Relaxed structures: I41md NbP(001) on Fm-3m LiBr(100)

5 cells of NbP(001) on 4 of LiBr(100), with [120] along [011]; the film is strained by +3.2% and +3.2% in the plane and −2.8% along its normal. The learned potential PET-MAD placed the film on the substrate, for up to three pairs of terminations. DFT then relaxed up to 6 Å on each side of the interface, with the rest of the substrate held and the rest of the film rigid, and the same atoms of each slab alone.

The interface (28 Br, 28 Li, 25 Nb and 25 P atoms), relaxed in r2SCAN+rVV10:
106
Lattice="7.6956 0 0 0 7.6956 0 0 0 44.8" pbc="T T F"
Br 1.925 1.92 6.939
Br 5.773 1.92 6.939
Br 1.925 5.768 6.939
Br 5.773 5.768 6.939
Li 0.002 0.001 7.173
Li 3.85 0.001 7.173
Li 0.002 3.849 7.173
Li 3.85 3.849 7.173
Li 1.936 1.931 9.652
Li 5.784 1.931 9.652
Br 0.002 3.845 9.736
Br 3.849 3.845 9.736
Li 1.936 5.779 9.652
Li 5.784 5.779 9.652
Br 0.002 7.692 9.736
Br 3.849 7.692 9.736
Li 0 0 12.419
Li 3.848 0 12.419
Br 1.924 1.924 12.419
Br 5.772 1.924 12.419
Li 0 3.848 12.419
Li 3.848 3.848 12.419
Br 1.924 5.772 12.419
Br 5.772 5.772 12.419
Br 0 0 15.14
Br 3.848 0 15.14
Li 1.924 1.924 15.14
Li 5.772 1.924 15.14
Br 0 3.848 15.14
Br 3.848 3.848 15.14
Li 1.924 5.772 15.14
Li 5.772 5.772 15.14
Li 0 0 17.861
Li 3.848 0 17.861
Br 1.924 1.924 17.861
Br 5.772 1.924 17.861
Li 0 3.848 17.861
Li 3.848 3.848 17.861
Br 1.924 5.772 17.861
Br 5.772 5.772 17.861
Li 5.699 1.953 20.49
Br 3.848 3.868 20.502
Li 2.003 5.767 20.548
Li 5.731 5.784 20.49
Br 3.887 7.659 20.511
Br 7.68 0.008 20.641
Li 2.02 1.907 20.596
Br 0.044 3.918 20.687
Br 5.683 2.327 23.183
Li 7.449 0.537 23.314
Br 2.09 1.307 23.313
Li 7.413 4.137 23.425
Br 5.872 6.202 23.712
Br 2.145 5.158 23.755
Li 4.353 0.374 24.089
Li 3.424 3.203 24.199
Nb 5.623 2.547 26.017
Nb 4.042 5.656 25.985
Nb 2.476 1.066 26.098
Nb 0.96 4.146 26.17
Nb 7.135 7.13 26.189
P 4.795 0.279 26.746
P 0.195 1.81 26.741
P 3.312 3.341 26.765
P 6.325 4.834 26.804
P 1.77 6.448 26.827
Nb 6.36 1.019 28.687
Nb 1.737 2.595 28.706
Nb 4.806 4.122 28.712
Nb 0.194 5.652 28.736
Nb 3.292 7.201 28.709
P 0.972 0.278 29.615
P 4.052 1.811 29.608
P 7.123 3.338 29.611
P 2.508 4.889 29.623
P 5.586 6.427 29.623
Nb 4.816 0.27 31.501
Nb 0.199 1.809 31.501
Nb 3.277 3.348 31.501
Nb 6.356 4.887 31.501
Nb 1.738 6.427 31.501
P 2.509 1.039 32.393
P 5.587 2.578 32.393
P 0.97 4.117 32.393
P 4.048 5.656 32.393
P 7.126 7.195 32.393
Nb 0.973 0.267 34.256
Nb 4.051 1.806 34.256
Nb 7.129 3.345 34.256
Nb 2.512 4.884 34.256
Nb 5.59 6.423 34.256
P 6.361 1.036 35.174
P 1.743 2.575 35.174
P 4.822 4.114 35.174
P 0.204 5.653 35.174
P 3.283 7.192 35.174
Nb 2.517 1.037 37.098
Nb 5.595 2.576 37.098
Nb 0.977 4.115 37.098
Nb 4.056 5.654 37.098
Nb 7.134 7.193 37.098
P 4.824 0.264 37.91
P 0.206 1.803 37.91
P 3.285 3.342 37.91
P 6.363 4.881 37.91
P 1.746 6.421 37.91

The strained slab of I41md NbP(001) alone (25 Nb and 25 P atoms), relaxed in r2SCAN+rVV10:
50
Lattice="7.6956 0 0 0 7.6956 0 0 0 25.6" pbc="T T F"
Nb 2.543 1.07 6.932
Nb 5.621 2.609 6.932
Nb 1.004 4.148 6.932
Nb 4.082 5.687 6.932
Nb 7.16 7.226 6.932
P 4.852 0.3 7.385
P 0.234 1.839 7.385
P 3.312 3.378 7.385
P 6.391 4.918 7.385
P 1.773 6.457 7.385
Nb 6.392 1.065 9.388
Nb 1.775 2.604 9.388
Nb 4.853 4.143 9.388
Nb 0.236 5.682 9.388
Nb 3.314 7.221 9.388
P 1.005 0.296 10.321
P 4.083 1.835 10.321
P 7.162 3.374 10.321
P 2.544 4.913 10.321
P 5.622 6.452 10.321
Nb 4.853 0.296 12.206
Nb 0.236 1.835 12.206
Nb 3.314 3.374 12.206
Nb 6.393 4.913 12.206
Nb 1.775 6.452 12.206
P 2.546 1.065 13.098
P 5.624 2.604 13.098
P 1.007 4.143 13.098
P 4.085 5.682 13.098
P 7.163 7.221 13.098
Nb 1.009 0.292 14.961
Nb 4.088 1.832 14.961
Nb 7.166 3.371 14.961
Nb 2.549 4.91 14.961
Nb 5.627 6.449 14.961
P 6.398 1.062 15.879
P 1.78 2.601 15.879
P 4.859 4.14 15.879
P 0.241 5.679 15.879
P 3.319 7.218 15.879
Nb 2.553 1.062 17.803
Nb 5.632 2.601 17.803
Nb 1.014 4.141 17.803
Nb 4.092 5.68 17.803
Nb 7.171 7.219 17.803
P 4.861 0.29 18.615
P 0.243 1.829 18.615
P 3.321 3.368 18.615
P 6.4 4.907 18.615
P 1.782 6.446 18.615
